Relaxed structures from a DFT study of SiH2OC(CF3)(CHC(CF3)(O)) adsorbed on Ir(111)

They can include metastable forms and reference structures, such as a clean host or a free molecule. Learned potentials proposed many of the starting structures, and made any amorphous part.

A slab (C5F6H3Ir150O2Si), relaxed in rev-vdW-DF2 with the first 100 atoms held:
167
Lattice="13.643 0 0 -6.8215 11.8152 0 0 0 30" pbc="T T F"
Ir 1.364 0.788 6
Ir 4.093 0.788 6
Ir 6.821 0.788 6
Ir 9.55 0.788 6
Ir 12.279 0.788 6
Ir 0 3.151 6
Ir 2.729 3.151 6
Ir 5.457 3.151 6
Ir 8.186 3.151 6
Ir 10.914 3.151 6
Ir -1.364 5.514 6
Ir 1.364 5.514 6
Ir 4.093 5.514 6
Ir 6.822 5.514 6
Ir 9.55 5.514 6
Ir -2.729 7.877 6
Ir 0 7.877 6
Ir 2.729 7.877 6
Ir 5.457 7.877 6
Ir 8.186 7.877 6
Ir -4.093 10.24 6
Ir -1.364 10.24 6
Ir 1.364 10.24 6
Ir 4.093 10.24 6
Ir 6.822 10.24 6
Ir 0 0 8.228
Ir 2.729 0 8.228
Ir 5.457 0 8.228
Ir 8.186 0 8.228
Ir 10.914 0 8.228
Ir -1.364 2.363 8.228
Ir 1.364 2.363 8.228
Ir 4.093 2.363 8.228
Ir 6.822 2.363 8.228
Ir 9.55 2.363 8.228
Ir -2.729 4.726 8.228
Ir 0 4.726 8.228
Ir 2.729 4.726 8.228
Ir 5.457 4.726 8.228
Ir 8.186 4.726 8.228
Ir -4.093 7.089 8.228
Ir -1.364 7.089 8.228
Ir 1.364 7.089 8.228
Ir 4.093 7.089 8.228
Ir 6.821 7.089 8.228
Ir -5.457 9.452 8.228
Ir -2.729 9.452 8.228
Ir 0 9.452 8.228
Ir 2.729 9.452 8.228
Ir 5.457 9.452 8.228
Ir 0 1.575 10.456
Ir 2.729 1.575 10.456
Ir 5.457 1.575 10.456
Ir 8.186 1.575 10.456
Ir 10.914 1.575 10.456
Ir -1.364 3.938 10.456
Ir 1.364 3.938 10.456
Ir 4.093 3.938 10.456
Ir 6.822 3.938 10.456
Ir 9.55 3.938 10.456
Ir -2.729 6.301 10.456
Ir 0 6.301 10.456
Ir 2.729 6.301 10.456
Ir 5.457 6.301 10.456
Ir 8.186 6.301 10.456
Ir -4.093 8.665 10.456
Ir -1.364 8.665 10.456
Ir 1.364 8.665 10.456
Ir 4.093 8.665 10.456
Ir 6.821 8.665 10.456
Ir -5.457 11.027 10.456
Ir -2.729 11.027 10.456
Ir 0 11.027 10.456
Ir 2.729 11.027 10.456
Ir 5.457 11.027 10.456
Ir 1.364 0.788 12.684
Ir 4.093 0.788 12.684
Ir 6.821 0.788 12.684
Ir 9.55 0.788 12.684
Ir 12.279 0.788 12.684
Ir 0 3.151 12.684
Ir 2.729 3.151 12.684
Ir 5.457 3.151 12.684
Ir 8.186 3.151 12.684
Ir 10.914 3.151 12.684
Ir -1.364 5.514 12.684
Ir 1.364 5.514 12.684
Ir 4.093 5.514 12.684
Ir 6.822 5.514 12.684
Ir 9.55 5.514 12.684
Ir -2.729 7.877 12.684
Ir 0 7.877 12.684
Ir 2.729 7.877 12.684
Ir 5.457 7.877 12.684
Ir 8.186 7.877 12.684
Ir -4.093 10.24 12.684
Ir -1.364 10.24 12.684
Ir 1.364 10.24 12.684
Ir 4.093 10.24 12.684
Ir 6.822 10.24 12.684
Ir 13.638 0.001 14.895
Ir 1.36 2.36 14.896
Ir 4.09 2.364 14.891
Ir 6.823 2.358 14.892
Ir 9.558 2.355 14.907
Ir 12.276 2.353 14.899
Ir -2.726 4.725 14.901
Ir 0.002 4.729 14.901
Ir 2.729 4.735 14.905
Ir 5.457 4.728 14.902
Ir 8.187 4.726 14.896
Ir -4.09 7.091 14.895
Ir -1.357 7.09 14.897
Ir 1.375 7.099 14.901
Ir 4.092 7.105 14.915
Ir 6.817 7.096 14.902
Ir 0.014 9.447 14.91
Ir 2.742 9.44 14.92
Ir 5.436 9.441 14.938
Ir -2.724 9.454 14.898
Ir 8.175 9.454 14.903
Ir -4.099 11.814 14.898
Ir -1.36 11.812 14.898
Ir 1.385 11.804 14.925
Ir 4.078 11.79 14.945
Ir 0.014 1.594 17.082
Ir 2.728 1.579 17.08
Ir 5.443 1.585 17.079
Ir 8.171 1.608 17.079
Ir 10.911 1.608 17.095
Ir -1.364 3.945 17.087
Ir 1.362 3.939 17.085
Ir 4.091 3.93 17.081
Ir 6.821 3.938 17.084
Ir 9.548 3.947 17.085
Ir -2.73 6.304 17.082
Ir -0.008 6.299 17.083
Ir 2.723 6.266 17.066
Ir 5.471 6.281 17.072
Ir 8.2 6.296 17.078
Ir -4.087 8.664 17.083
Ir -1.379 8.66 17.078
Ir 6.855 8.66 17.082
Ir -5.447 11.032 17.081
Ir -2.742 11.032 17.082
Ir 2.684 11.049 17.139
Ir 5.481 11.05 17.128
Ir -0.048 11.056 17.064
Ir 1.327 8.685 17.167
Ir 4.162 8.623 17.371
O 2.2 10.639 19.069
C 3.068 8.383 19.249
C 1.892 9.299 19.151
Si 5.282 11.453 19.439
H 2.819 7.348 19.515
C 4.407 8.824 19.566
H 11.139 0.729 19.811
F 5.116 6.524 19.896
F 6.62 8.104 20.134
F -0.248 9.821 20.11
O 4.648 10.039 20.114
H 6.558 11.714 20.172
F 0.485 7.771 20.345
C 5.308 7.813 20.293
C 0.863 9.071 20.27
F 1.407 9.402 21.467
F 5.042 7.851 21.616

A slab (C5F6H3Ir150O2Si), relaxed in rev-vdW-DF2 with the first 100 atoms held:
167
Lattice="13.643 0 0 -6.8215 11.8152 0 0 0 30" pbc="T T F"
Ir 1.364 0.788 6
Ir 4.093 0.788 6
Ir 6.821 0.788 6
Ir 9.55 0.788 6
Ir 12.279 0.788 6
Ir 0 3.151 6
Ir 2.729 3.151 6
Ir 5.457 3.151 6
Ir 8.186 3.151 6
Ir 10.914 3.151 6
Ir -1.364 5.514 6
Ir 1.364 5.514 6
Ir 4.093 5.514 6
Ir 6.822 5.514 6
Ir 9.55 5.514 6
Ir -2.729 7.877 6
Ir 0 7.877 6
Ir 2.729 7.877 6
Ir 5.457 7.877 6
Ir 8.186 7.877 6
Ir -4.093 10.24 6
Ir -1.364 10.24 6
Ir 1.364 10.24 6
Ir 4.093 10.24 6
Ir 6.822 10.24 6
Ir 0 0 8.228
Ir 2.729 0 8.228
Ir 5.457 0 8.228
Ir 8.186 0 8.228
Ir 10.914 0 8.228
Ir -1.364 2.363 8.228
Ir 1.364 2.363 8.228
Ir 4.093 2.363 8.228
Ir 6.822 2.363 8.228
Ir 9.55 2.363 8.228
Ir -2.729 4.726 8.228
Ir 0 4.726 8.228
Ir 2.729 4.726 8.228
Ir 5.457 4.726 8.228
Ir 8.186 4.726 8.228
Ir -4.093 7.089 8.228
Ir -1.364 7.089 8.228
Ir 1.364 7.089 8.228
Ir 4.093 7.089 8.228
Ir 6.821 7.089 8.228
Ir -5.457 9.452 8.228
Ir -2.729 9.452 8.228
Ir 0 9.452 8.228
Ir 2.729 9.452 8.228
Ir 5.457 9.452 8.228
Ir 0 1.575 10.456
Ir 2.729 1.575 10.456
Ir 5.457 1.575 10.456
Ir 8.186 1.575 10.456
Ir 10.914 1.575 10.456
Ir -1.364 3.938 10.456
Ir 1.364 3.938 10.456
Ir 4.093 3.938 10.456
Ir 6.822 3.938 10.456
Ir 9.55 3.938 10.456
Ir -2.729 6.301 10.456
Ir 0 6.301 10.456
Ir 2.729 6.301 10.456
Ir 5.457 6.301 10.456
Ir 8.186 6.301 10.456
Ir -4.093 8.665 10.456
Ir -1.364 8.665 10.456
Ir 1.364 8.665 10.456
Ir 4.093 8.665 10.456
Ir 6.821 8.665 10.456
Ir -5.457 11.027 10.456
Ir -2.729 11.027 10.456
Ir 0 11.027 10.456
Ir 2.729 11.027 10.456
Ir 5.457 11.027 10.456
Ir 1.364 0.788 12.684
Ir 4.093 0.788 12.684
Ir 6.821 0.788 12.684
Ir 9.55 0.788 12.684
Ir 12.279 0.788 12.684
Ir 0 3.151 12.684
Ir 2.729 3.151 12.684
Ir 5.457 3.151 12.684
Ir 8.186 3.151 12.684
Ir 10.914 3.151 12.684
Ir -1.364 5.514 12.684
Ir 1.364 5.514 12.684
Ir 4.093 5.514 12.684
Ir 6.822 5.514 12.684
Ir 9.55 5.514 12.684
Ir -2.729 7.877 12.684
Ir 0 7.877 12.684
Ir 2.729 7.877 12.684
Ir 5.457 7.877 12.684
Ir 8.186 7.877 12.684
Ir -4.093 10.24 12.684
Ir -1.364 10.24 12.684
Ir 1.364 10.24 12.684
Ir 4.093 10.24 12.684
Ir 6.822 10.24 12.684
Ir -1.363 2.362 14.894
Ir 1.366 2.366 14.903
Ir 4.093 2.369 14.906
Ir 6.825 2.364 14.896
Ir 9.555 2.366 14.901
Ir -2.721 4.745 14.919
Ir 0.008 4.73 14.897
Ir 2.724 4.742 14.903
Ir 5.455 4.73 14.898
Ir 8.191 4.73 14.897
Ir -4.074 7.081 14.914
Ir -1.354 7.09 14.948
Ir 4.071 7.079 14.922
Ir 6.821 7.087 14.908
Ir -5.452 9.445 14.894
Ir -2.714 9.44 14.918
Ir -0.008 9.443 14.911
Ir 2.734 9.437 14.892
Ir 5.451 9.443 14.903
Ir -4.09 11.811 14.889
Ir -1.359 11.81 14.897
Ir 1.369 11.808 14.89
Ir 4.091 11.808 14.895
Ir 6.822 11.808 14.884
Ir 1.359 7.081 14.951
Ir 0.002 1.552 17.074
Ir 2.729 1.561 17.081
Ir 5.461 1.577 17.08
Ir 8.19 1.584 17.081
Ir 10.914 1.558 17.076
Ir -1.375 3.884 17.051
Ir 1.376 3.899 17.067
Ir 4.104 3.921 17.079
Ir 6.828 3.934 17.081
Ir 9.537 3.931 17.084
Ir 5.485 6.298 17.084
Ir 8.182 6.293 17.085
Ir -4.133 8.666 17.064
Ir -1.36 8.712 17.127
Ir 1.375 8.722 17.126
Ir 4.119 8.684 17.085
Ir 6.824 8.67 17.082
Ir -5.455 11.025 17.076
Ir 2.734 11.04 17.082
Ir 5.461 11.029 17.081
Ir -2.739 11.057 17.068
Ir 0.017 11.054 17.075
Ir -0.028 6.203 17.189
Ir -2.718 6.311 17.242
Ir 2.765 6.282 17.343
H 3.138 5.76 18.813
Si 1.752 7.589 19.112
O -1.719 8.8 19.223
C -0.454 6.113 19.261
C -1.966 6.418 19.322
F -1.077 3.8 19.724
C -2.304 7.772 19.668
H -2.545 5.679 19.887
O 0.394 7.035 19.934
F 1.03 4.341 20.001
C -0.234 4.817 20.084
H 2.589 8.075 20.242
F -3.973 9.219 20.584
F 9.329 7.068 20.763
C -3.369 8.033 20.756
F -0.483 5.055 21.391
F -2.762 8.034 21.967

A slab (C5F6H3Ir150O2Si), relaxed in rev-vdW-DF2 with the first 100 atoms held:
167
Lattice="13.643 0 0 -6.8215 11.8152 0 0 0 30" pbc="T T F"
Ir 1.364 0.788 6
Ir 4.093 0.788 6
Ir 6.821 0.788 6
Ir 9.55 0.788 6
Ir 12.279 0.788 6
Ir 0 3.151 6
Ir 2.729 3.151 6
Ir 5.457 3.151 6
Ir 8.186 3.151 6
Ir 10.914 3.151 6
Ir -1.364 5.514 6
Ir 1.364 5.514 6
Ir 4.093 5.514 6
Ir 6.822 5.514 6
Ir 9.55 5.514 6
Ir -2.729 7.877 6
Ir 0 7.877 6
Ir 2.729 7.877 6
Ir 5.457 7.877 6
Ir 8.186 7.877 6
Ir -4.093 10.24 6
Ir -1.364 10.24 6
Ir 1.364 10.24 6
Ir 4.093 10.24 6
Ir 6.822 10.24 6
Ir 0 0 8.228
Ir 2.729 0 8.228
Ir 5.457 0 8.228
Ir 8.186 0 8.228
Ir 10.914 0 8.228
Ir -1.364 2.363 8.228
Ir 1.364 2.363 8.228
Ir 4.093 2.363 8.228
Ir 6.822 2.363 8.228
Ir 9.55 2.363 8.228
Ir -2.729 4.726 8.228
Ir 0 4.726 8.228
Ir 2.729 4.726 8.228
Ir 5.457 4.726 8.228
Ir 8.186 4.726 8.228
Ir -4.093 7.089 8.228
Ir -1.364 7.089 8.228
Ir 1.364 7.089 8.228
Ir 4.093 7.089 8.228
Ir 6.821 7.089 8.228
Ir -5.457 9.452 8.228
Ir -2.729 9.452 8.228
Ir 0 9.452 8.228
Ir 2.729 9.452 8.228
Ir 5.457 9.452 8.228
Ir 0 1.575 10.456
Ir 2.729 1.575 10.456
Ir 5.457 1.575 10.456
Ir 8.186 1.575 10.456
Ir 10.914 1.575 10.456
Ir -1.364 3.938 10.456
Ir 1.364 3.938 10.456
Ir 4.093 3.938 10.456
Ir 6.822 3.938 10.456
Ir 9.55 3.938 10.456
Ir -2.729 6.301 10.456
Ir 0 6.301 10.456
Ir 2.729 6.301 10.456
Ir 5.457 6.301 10.456
Ir 8.186 6.301 10.456
Ir -4.093 8.665 10.456
Ir -1.364 8.665 10.456
Ir 1.364 8.665 10.456
Ir 4.093 8.665 10.456
Ir 6.821 8.665 10.456
Ir -5.457 11.027 10.456
Ir -2.729 11.027 10.456
Ir 0 11.027 10.456
Ir 2.729 11.027 10.456
Ir 5.457 11.027 10.456
Ir 1.364 0.788 12.684
Ir 4.093 0.788 12.684
Ir 6.821 0.788 12.684
Ir 9.55 0.788 12.684
Ir 12.279 0.788 12.684
Ir 0 3.151 12.684
Ir 2.729 3.151 12.684
Ir 5.457 3.151 12.684
Ir 8.186 3.151 12.684
Ir 10.914 3.151 12.684
Ir -1.364 5.514 12.684
Ir 1.364 5.514 12.684
Ir 4.093 5.514 12.684
Ir 6.822 5.514 12.684
Ir 9.55 5.514 12.684
Ir -2.729 7.877 12.684
Ir 0 7.877 12.684
Ir 2.729 7.877 12.684
Ir 5.457 7.877 12.684
Ir 8.186 7.877 12.684
Ir -4.093 10.24 12.684
Ir -1.364 10.24 12.684
Ir 1.364 10.24 12.684
Ir 4.093 10.24 12.684
Ir 6.822 10.24 12.684
Ir 5.46 0 14.895
Ir 1.364 2.359 14.899
Ir 4.097 2.366 14.893
Ir 6.828 2.361 14.894
Ir 9.558 2.356 14.904
Ir 12.28 2.356 14.898
Ir -2.729 4.729 14.907
Ir 0 4.723 14.897
Ir 2.731 4.729 14.902
Ir 5.458 4.732 14.896
Ir 8.188 4.731 14.899
Ir -4.092 7.101 14.908
Ir -1.368 7.09 14.901
Ir 1.368 7.086 14.89
Ir 4.093 7.105 14.925
Ir 6.825 7.106 14.926
Ir -5.456 9.452 14.907
Ir -2.733 9.451 14.895
Ir 0.001 9.451 14.907
Ir 2.738 9.453 14.92
Ir 5.445 9.454 14.918
Ir -4.087 11.814 14.883
Ir 1.382 11.805 14.929
Ir 4.1 11.795 14.938
Ir 6.811 11.807 14.91
Ir 0.002 1.59 17.086
Ir 2.74 1.587 17.077
Ir 5.459 1.582 17.082
Ir 8.174 1.598 17.08
Ir 10.929 1.594 17.087
Ir -1.365 3.945 17.086
Ir 1.361 3.938 17.085
Ir 4.093 3.934 17.082
Ir 6.818 3.935 17.085
Ir 9.557 3.932 17.089
Ir -2.73 6.305 17.086
Ir -0.004 6.294 17.082
Ir 2.711 6.279 17.087
Ir 5.453 6.271 17.078
Ir 8.194 6.262 17.079
Ir 1.322 8.634 17.064
Ir 6.824 8.624 17.079
Ir -1.376 8.665 17.085
Ir -2.713 11.041 17.077
Ir -0.017 11.031 17.074
Ir -5.423 11.093 17.059
Ir 2.715 11.063 17.134
Ir 4.061 8.641 17.202
Ir -4.094 8.684 17.209
Ir 5.51 11.008 17.21
C 5.687 10.142 19.14
O 6.804 9.184 19.166
O 2.613 10.743 19.21
Si -5.054 9.176 19.32
C 4.491 9.197 19.277
C 3.175 9.675 19.605
H 4.761 8.296 19.84
H -4.68 10.431 20.032
F 0.119 0.09 20.201
H 8.699 8.028 20.27
C 5.862 11.101 20.331
F 11.603 0.073 20.493
F 1.041 9.019 20.472
F 2.662 7.566 20.649
C 2.364 8.883 20.66
F 6.03 10.394 21.485
F 2.67 9.369 21.887

A slab (C5F6H3Ir150O2Si), relaxed in rev-vdW-DF2 with the first 100 atoms held:
167
Lattice="13.643 0 0 -6.8215 11.8152 0 0 0 30" pbc="T T F"
Ir 1.364 0.788 6
Ir 4.093 0.788 6
Ir 6.821 0.788 6
Ir 9.55 0.788 6
Ir 12.279 0.788 6
Ir 0 3.151 6
Ir 2.729 3.151 6
Ir 5.457 3.151 6
Ir 8.186 3.151 6
Ir 10.914 3.151 6
Ir -1.364 5.514 6
Ir 1.364 5.514 6
Ir 4.093 5.514 6
Ir 6.822 5.514 6
Ir 9.55 5.514 6
Ir -2.729 7.877 6
Ir 0 7.877 6
Ir 2.729 7.877 6
Ir 5.457 7.877 6
Ir 8.186 7.877 6
Ir -4.093 10.24 6
Ir -1.364 10.24 6
Ir 1.364 10.24 6
Ir 4.093 10.24 6
Ir 6.822 10.24 6
Ir 0 0 8.228
Ir 2.729 0 8.228
Ir 5.457 0 8.228
Ir 8.186 0 8.228
Ir 10.914 0 8.228
Ir -1.364 2.363 8.228
Ir 1.364 2.363 8.228
Ir 4.093 2.363 8.228
Ir 6.822 2.363 8.228
Ir 9.55 2.363 8.228
Ir -2.729 4.726 8.228
Ir 0 4.726 8.228
Ir 2.729 4.726 8.228
Ir 5.457 4.726 8.228
Ir 8.186 4.726 8.228
Ir -4.093 7.089 8.228
Ir -1.364 7.089 8.228
Ir 1.364 7.089 8.228
Ir 4.093 7.089 8.228
Ir 6.821 7.089 8.228
Ir -5.457 9.452 8.228
Ir -2.729 9.452 8.228
Ir 0 9.452 8.228
Ir 2.729 9.452 8.228
Ir 5.457 9.452 8.228
Ir 0 1.575 10.456
Ir 2.729 1.575 10.456
Ir 5.457 1.575 10.456
Ir 8.186 1.575 10.456
Ir 10.914 1.575 10.456
Ir -1.364 3.938 10.456
Ir 1.364 3.938 10.456
Ir 4.093 3.938 10.456
Ir 6.822 3.938 10.456
Ir 9.55 3.938 10.456
Ir -2.729 6.301 10.456
Ir 0 6.301 10.456
Ir 2.729 6.301 10.456
Ir 5.457 6.301 10.456
Ir 8.186 6.301 10.456
Ir -4.093 8.665 10.456
Ir -1.364 8.665 10.456
Ir 1.364 8.665 10.456
Ir 4.093 8.665 10.456
Ir 6.821 8.665 10.456
Ir -5.457 11.027 10.456
Ir -2.729 11.027 10.456
Ir 0 11.027 10.456
Ir 2.729 11.027 10.456
Ir 5.457 11.027 10.456
Ir 1.364 0.788 12.684
Ir 4.093 0.788 12.684
Ir 6.821 0.788 12.684
Ir 9.55 0.788 12.684
Ir 12.279 0.788 12.684
Ir 0 3.151 12.684
Ir 2.729 3.151 12.684
Ir 5.457 3.151 12.684
Ir 8.186 3.151 12.684
Ir 10.914 3.151 12.684
Ir -1.364 5.514 12.684
Ir 1.364 5.514 12.684
Ir 4.093 5.514 12.684
Ir 6.822 5.514 12.684
Ir 9.55 5.514 12.684
Ir -2.729 7.877 12.684
Ir 0 7.877 12.684
Ir 2.729 7.877 12.684
Ir 5.457 7.877 12.684
Ir 8.186 7.877 12.684
Ir -4.093 10.24 12.684
Ir -1.364 10.24 12.684
Ir 1.364 10.24 12.684
Ir 4.093 10.24 12.684
Ir 6.822 10.24 12.684
Ir -1.366 2.37 14.903
Ir 1.362 2.365 14.897
Ir 4.094 2.362 14.897
Ir 6.825 2.363 14.899
Ir 9.553 2.366 14.902
Ir -2.724 4.749 14.922
Ir -0.005 4.735 14.904
Ir 2.726 4.733 14.896
Ir 5.461 4.727 14.895
Ir 8.195 4.728 14.898
Ir -4.071 7.077 14.92
Ir -1.353 7.083 14.936
Ir 1.349 7.086 14.934
Ir 4.085 7.09 14.9
Ir 6.828 7.088 14.902
Ir -5.454 9.448 14.896
Ir -2.71 9.437 14.917
Ir -0.01 9.434 14.944
Ir 2.721 9.45 14.899
Ir 5.448 9.448 14.9
Ir -4.091 11.811 14.891
Ir -1.358 11.808 14.901
Ir 1.364 11.806 14.895
Ir 4.085 11.81 14.9
Ir 6.815 11.814 14.886
Ir -4.146 8.693 17.05
Ir -0.001 1.565 17.073
Ir 2.725 1.573 17.081
Ir 5.457 1.582 17.083
Ir 8.187 1.583 17.086
Ir 10.912 1.565 17.084
Ir -1.377 3.902 17.063
Ir 1.385 3.917 17.06
Ir 4.101 3.934 17.077
Ir 6.819 3.94 17.084
Ir 9.536 3.934 17.088
Ir 2.754 6.289 17.081
Ir 5.464 6.299 17.084
Ir 8.168 6.292 17.082
Ir -1.398 8.708 17.138
Ir 4.095 8.668 17.083
Ir 6.803 8.668 17.077
Ir -5.468 11.034 17.073
Ir 2.732 11.037 17.086
Ir 5.457 11.03 17.081
Ir -2.743 11.067 17.07
Ir 0.005 11.06 17.084
Ir 0.047 6.247 17.221
Ir 1.381 8.669 17.16
Ir -2.725 6.311 17.33
O -1.984 8.553 19.096
C -1.785 6.136 19.32
C -0.274 6.211 19.338
C -2.549 7.352 19.305
Si 1.311 8.504 19.527
F -0.259 3.82 19.813
H -2.241 5.281 19.828
O 0.207 7.333 20.006
F -4.567 8.463 19.985
F 1.623 4.915 20.083
H 2.641 8.131 20.109
C 0.278 5.024 20.168
H 0.823 9.742 20.201
F 9.177 6.299 20.305
C -3.736 7.437 20.277
F -0.03 5.197 21.474
F -3.259 7.649 21.526

A slab (C5F6H3Ir150O2Si), relaxed in rev-vdW-DF2 with the first 100 atoms held:
167
Lattice="13.643 0 0 -6.8215 11.8152 0 0 0 30" pbc="T T F"
Ir 1.364 0.788 6
Ir 4.093 0.788 6
Ir 6.821 0.788 6
Ir 9.55 0.788 6
Ir 12.279 0.788 6
Ir 0 3.151 6
Ir 2.729 3.151 6
Ir 5.457 3.151 6
Ir 8.186 3.151 6
Ir 10.914 3.151 6
Ir -1.364 5.514 6
Ir 1.364 5.514 6
Ir 4.093 5.514 6
Ir 6.822 5.514 6
Ir 9.55 5.514 6
Ir -2.729 7.877 6
Ir 0 7.877 6
Ir 2.729 7.877 6
Ir 5.457 7.877 6
Ir 8.186 7.877 6
Ir -4.093 10.24 6
Ir -1.364 10.24 6
Ir 1.364 10.24 6
Ir 4.093 10.24 6
Ir 6.822 10.24 6
Ir 0 0 8.228
Ir 2.729 0 8.228
Ir 5.457 0 8.228
Ir 8.186 0 8.228
Ir 10.914 0 8.228
Ir -1.364 2.363 8.228
Ir 1.364 2.363 8.228
Ir 4.093 2.363 8.228
Ir 6.822 2.363 8.228
Ir 9.55 2.363 8.228
Ir -2.729 4.726 8.228
Ir 0 4.726 8.228
Ir 2.729 4.726 8.228
Ir 5.457 4.726 8.228
Ir 8.186 4.726 8.228
Ir -4.093 7.089 8.228
Ir -1.364 7.089 8.228
Ir 1.364 7.089 8.228
Ir 4.093 7.089 8.228
Ir 6.821 7.089 8.228
Ir -5.457 9.452 8.228
Ir -2.729 9.452 8.228
Ir 0 9.452 8.228
Ir 2.729 9.452 8.228
Ir 5.457 9.452 8.228
Ir 0 1.575 10.456
Ir 2.729 1.575 10.456
Ir 5.457 1.575 10.456
Ir 8.186 1.575 10.456
Ir 10.914 1.575 10.456
Ir -1.364 3.938 10.456
Ir 1.364 3.938 10.456
Ir 4.093 3.938 10.456
Ir 6.822 3.938 10.456
Ir 9.55 3.938 10.456
Ir -2.729 6.301 10.456
Ir 0 6.301 10.456
Ir 2.729 6.301 10.456
Ir 5.457 6.301 10.456
Ir 8.186 6.301 10.456
Ir -4.093 8.665 10.456
Ir -1.364 8.665 10.456
Ir 1.364 8.665 10.456
Ir 4.093 8.665 10.456
Ir 6.821 8.665 10.456
Ir -5.457 11.027 10.456
Ir -2.729 11.027 10.456
Ir 0 11.027 10.456
Ir 2.729 11.027 10.456
Ir 5.457 11.027 10.456
Ir 1.364 0.788 12.684
Ir 4.093 0.788 12.684
Ir 6.821 0.788 12.684
Ir 9.55 0.788 12.684
Ir 12.279 0.788 12.684
Ir 0 3.151 12.684
Ir 2.729 3.151 12.684
Ir 5.457 3.151 12.684
Ir 8.186 3.151 12.684
Ir 10.914 3.151 12.684
Ir -1.364 5.514 12.684
Ir 1.364 5.514 12.684
Ir 4.093 5.514 12.684
Ir 6.822 5.514 12.684
Ir 9.55 5.514 12.684
Ir -2.729 7.877 12.684
Ir 0 7.877 12.684
Ir 2.729 7.877 12.684
Ir 5.457 7.877 12.684
Ir 8.186 7.877 12.684
Ir -4.093 10.24 12.684
Ir -1.364 10.24 12.684
Ir 1.364 10.24 12.684
Ir 4.093 10.24 12.684
Ir 6.822 10.24 12.684
Ir 5.451 -0.001 14.901
Ir 8.183 0.003 14.886
Ir -1.356 2.355 14.899
Ir 1.37 2.353 14.898
Ir 4.096 2.36 14.907
Ir 6.826 2.384 14.934
Ir 9.553 2.364 14.899
Ir -2.727 4.731 14.898
Ir 0.007 4.723 14.894
Ir 2.74 4.723 14.894
Ir 5.478 4.734 14.941
Ir 8.182 4.729 14.91
Ir -1.369 7.091 14.897
Ir 1.37 7.087 14.894
Ir 4.108 7.081 14.893
Ir 6.839 7.091 14.934
Ir 9.539 7.093 14.914
Ir -2.743 9.449 14.91
Ir 2.736 9.448 14.896
Ir 5.469 9.444 14.902
Ir 8.181 9.443 14.948
Ir -0.005 9.451 14.893
Ir -4.099 11.797 14.911
Ir 4.103 11.809 14.901
Ir 6.826 11.805 14.889
Ir 4.057 8.67 17.048
Ir 0.012 1.562 17.08
Ir 2.729 1.582 17.095
Ir 5.451 1.563 17.084
Ir 8.2 1.558 17.076
Ir 10.915 1.565 17.084
Ir -1.346 3.927 17.077
Ir 1.367 3.936 17.082
Ir 4.062 3.921 17.086
Ir 9.6 3.908 17.07
Ir -2.7 6.263 17.07
Ir 0.021 6.293 17.08
Ir 2.723 6.289 17.07
Ir -1.317 8.669 17.073
Ir 1.359 8.664 17.072
Ir -2.696 11.048 17.085
Ir 0.013 11.027 17.08
Ir 2.719 11.04 17.076
Ir 5.452 11.048 17.071
Ir 6.804 3.934 17.154
Ir 8.215 6.245 17.165
Ir 5.447 6.337 17.191
Ir -4.011 8.627 17.222
Ir 6.742 8.663 17.195
Ir -5.466 11.047 17.194
H -3.51 8.174 18.681
O 7.016 4.426 19.075
C 7.501 5.732 19.128
Si -4.968 9.731 19.099
C 6.305 6.677 19.182
C 6.517 8.188 19.264
F 4.121 8.452 19.678
H 5.525 6.289 19.861
O 7.66 8.692 19.935
C 5.375 8.827 20.091
F 5.411 10.178 20.073
H -4.136 10.267 20.21
F 9.261 4.573 20.254
C 8.527 5.711 20.298
F 9.414 6.729 20.327
F 5.469 8.437 21.379
F 7.86 5.724 21.479
